Relaxed surfaces of VFe5AlSi3 (R3m)

Miller indices refer to the conventional cell with roughly a = 3.9 Å, c = 24.0 Å. A slab's termination, or an adsorbate's site, needn't be the most stable one. Unless it was free, the lattice is the bulk crystal's, which may come from another functional.

A (0001) slab (4 Al, 20 Fe, 12 Si and 4 V atoms), relaxed in r2SCAN with the first 18 atoms held:
40
Lattice="3.9042 0 0 0 6.7623 0 0 0 30.5664" pbc="T T F"
Fe 0 0 12.154
Fe 1.952 3.381 12.154
V 0 2.254 12.918
V 1.952 5.635 12.918
Fe 1.952 1.127 13.727
Fe 0 4.508 13.727
Si 0 0 14.522
Si 1.952 3.381 14.522
Fe 0 2.254 15.283
Fe 1.952 5.635 15.283
Si 1.952 1.127 16.169
Si 0 4.508 16.169
Fe 0 0 16.861
Fe 1.952 3.381 16.861
Al 0 2.254 17.701
Al 1.952 5.635 17.701
Fe 1.952 1.127 18.549
Fe 0 4.508 18.549
Fe 0 6.743 7.475
Si 1.952 5.65 8.11
Si 0 2.202 8.204
Fe 1.952 1.098 8.908
Fe 0 4.536 8.871
Al 1.952 3.375 9.571
Al 0 0.009 9.76
Fe 0 2.274 10.56
Fe 1.952 5.616 10.572
Si 1.952 1.138 11.276
Si 0 4.498 11.269
Si 1.952 3.392 19.308
Si 0 6.752 19.303
Fe 0 2.256 20.12
Fe 1.952 5.634 20.107
V 1.952 1.125 20.928
V 0 4.516 21.051
Fe 1.952 3.405 21.686
Fe 0 6.748 21.702
Si 0 2.301 22.494
Si 1.952 5.623 22.453
Fe 1.952 1.097 23.065

A (11-20) slab (6 Al, 30 Fe, 18 Si and 6 V atoms), relaxed in r2SCAN:
60
Lattice="6.7623 0 0 2.2541 8.0032 0 0 0 24.3206" pbc="T T F"
Al 6.756 4.821 7.123
Si 4.549 1.572 7.214
Si 4.506 6.401 7.231
Fe 2.287 0.828 7.329
Si 2.219 3.219 7.312
Fe 4.469 3.929 7.298
Fe 2.305 5.627 7.321
Fe 6.747 7.262 7.33
V 2.259 7.994 7.266
Fe 6.742 2.381 7.381
V 3.386 0.002 9.179
Fe 5.657 0.805 9.23
Si 1.149 1.601 9.221
Si 5.626 3.258 9.227
Al 3.38 4.781 9.239
Fe 5.624 5.625 9.239
Si 7.872 6.36 9.194
Fe 3.365 7.234 9.22
Fe 3.401 2.368 9.278
Fe 1.114 3.955 9.265
Fe 2.251 0.813 11.187
Si 4.509 1.586 11.19
Fe 6.761 2.364 11.188
Si 2.252 3.247 11.183
Fe 4.51 3.941 11.192
Al 6.756 4.792 11.19
Fe 2.252 5.64 11.18
Si 4.513 6.377 11.182
Fe 6.764 7.229 11.183
V 2.253 8.002 11.176
Fe 5.632 0.813 13.134
Si 1.128 1.586 13.13
Fe 3.38 2.364 13.133
Si 5.633 3.247 13.137
Fe 1.129 3.941 13.129
Al 3.375 4.792 13.131
Fe 5.633 5.64 13.14
Si 7.894 6.377 13.138
Fe 3.383 7.229 13.137
V 5.634 8.002 13.145
Fe 6.782 2.368 15.042
V 0.004 0.002 15.142
Fe 2.276 0.805 15.091
Si 4.53 1.601 15.1
Si 2.245 3.258 15.094
Fe 4.495 3.955 15.056
Al 6.761 4.781 15.081
Fe 2.243 5.625 15.082
Si 4.491 6.36 15.126
Fe 6.746 7.234 15.1
Fe 3.361 2.381 16.94
Fe 5.668 0.828 16.991
Si 5.6 3.219 17.008
Fe 7.85 3.929 17.023
Fe 5.686 5.627 16.999
Fe 3.365 7.262 16.991
Si 1.167 1.572 17.107
Si 7.887 6.401 17.089
V 5.64 7.994 17.055
Al 3.375 4.821 17.198

A (0001) slab (2 Al, 10 Fe, 6 Si and 2 V atoms), relaxed in r2SCAN with the first 8 atoms held:
20
Lattice="3.9042 0 0 -1.9521 3.3812 0 0 0 29.8054" pbc="T T F"
Fe 0 0 12.154
V 0 2.254 12.918
Fe 1.952 1.127 13.727
Si 0 0 14.522
Fe 0 2.254 15.283
Si 1.952 1.127 16.169
Fe 0 0 16.861
Al 0 2.254 17.701
Fe 0 0 7.419
Si 0 2.254 8.133
Fe 1.952 1.127 8.865
Al 0 0 9.712
Fe 0 2.254 10.563
Si 1.952 1.127 11.262
Fe 1.952 1.127 18.555
Si 0 0 19.315
Fe 0 2.254 20.083
V 1.952 1.127 21.074
Fe 0 0 21.626
Si 0 2.254 22.381

A (1 0 -1 10) slab (6 Al, 30 Fe, 18 Si and 6 V atoms), relaxed in r2SCAN with the first 20 atoms held:
60
Lattice="3.9042 0 0 0 13.823 0 0 0 24.4358" pbc="T T F"
Si 0 0.049 11.233
Si 0 2.841 11.195
Fe 1.952 6.976 11.212
Fe 1.952 9.745 11.206
V 0 11.106 11.236
Fe 1.952 12.493 11.228
Fe 1.952 1.409 11.265
Fe 1.952 4.161 11.283
Al 0 5.565 11.251
Si 0 8.32 11.265
V 1.952 0.039 13.193
Fe 0 1.427 13.186
Si 1.952 2.806 13.19
Fe 0 4.166 13.222
Si 1.952 5.597 13.153
Fe 0 6.917 13.241
Al 1.952 8.322 13.209
Fe 0 9.732 13.17
Si 1.952 11.077 13.222
Fe 0 12.501 13.163
Al 0 0.047 7.162
Fe 1.952 1.509 7.32
Si 0 2.829 7.313
V 0 5.549 7.311
Si 0 8.323 7.273
Si 0 11.124 7.291
Fe 1.952 4.186 7.384
Fe 1.952 7.002 7.395
Fe 1.952 9.75 7.398
Fe 1.952 12.404 7.408
Si 1.952 0.089 9.17
Fe 0 6.964 9.248
V 1.952 8.344 9.234
Fe 0 1.395 9.342
Al 1.952 2.794 9.304
Fe 0 4.237 9.266
Si 1.952 5.563 9.282
Fe 0 9.731 9.288
Si 1.952 11.117 9.294
Fe 0 12.491 9.323
Fe 1.952 1.435 15.12
Fe 1.952 4.214 15.134
Si 0 8.368 15.098
Fe 1.952 12.504 15.118
Si 0 0.013 15.225
V 0 2.797 15.184
Si 0 5.564 15.166
Fe 1.952 6.898 15.155
Fe 1.952 9.662 15.16
Al 0 11.072 15.174
Fe 0 4.179 17.019
Fe 0 7.015 16.98
Fe 0 1.498 17.053
Si 1.952 2.863 17.144
V 1.952 5.626 17.1
Fe 0 9.631 17.099
Si 1.952 11.057 17.081
Fe 0 12.407 17.1
Si 1.952 8.29 17.189
Al 1.952 0.035 17.272

A (10-17) slab (5 Al, 25 Fe, 15 Si and 5 V atoms), relaxed in r2SCAN with the first 19 atoms held:
50
Lattice="3.9042 0 0 -1.9521 11.238 0 0 0 26.3328" pbc="T T F"
Fe 0 9.139 10.932
Al 1.952 10.528 11.146
Fe 1.952 0.685 11.353
Si 0 2 11.639
Fe 1.952 3.413 11.829
V 0 4.748 12.096
Fe 1.952 6.115 12.33
Si 0 7.473 12.575
Fe 1.952 8.806 12.843
Si 0 10.228 13.024
Fe 0 0.274 13.34
Al 1.952 1.663 13.554
Fe 0 3.059 13.761
Si 1.952 4.374 14.047
Fe 0 5.787 14.237
V 1.952 7.121 14.504
Fe 0 8.489 14.738
Si 1.952 9.847 14.983
Fe 0 11.18 15.251
V 1.952 11.181 7.429
Fe 1.952 1.373 7.68
Si 0 2.701 7.712
Fe 1.952 4.079 8.086
Si 0 5.468 8.225
Al 0 8.205 8.485
Fe 1.952 6.724 8.566
Fe 1.952 9.569 8.932
Si 0 10.827 9.176
Fe 0 1.004 9.431
V 1.952 2.383 9.674
Fe 0 3.739 9.944
Si 1.952 5.103 10.18
Fe 0 6.455 10.452
Si 1.952 7.839 10.6
Si 0 1.36 15.449
Fe 1.952 2.654 15.72
Al 0 4.03 15.97
Fe 1.952 5.442 16.154
Si 0 6.745 16.483
Fe 1.952 8.135 16.632
V 0 9.529 16.956
Fe 1.952 10.915 17.112
Si 1.952 0.959 17.39
Fe 0 2.276 17.628
Si 1.952 3.718 17.832
Fe 0 5.013 18.101
Al 1.952 6.395 18.498
Fe 0 7.828 18.548
Si 1.952 9.175 18.786
Fe 0 10.423 18.917
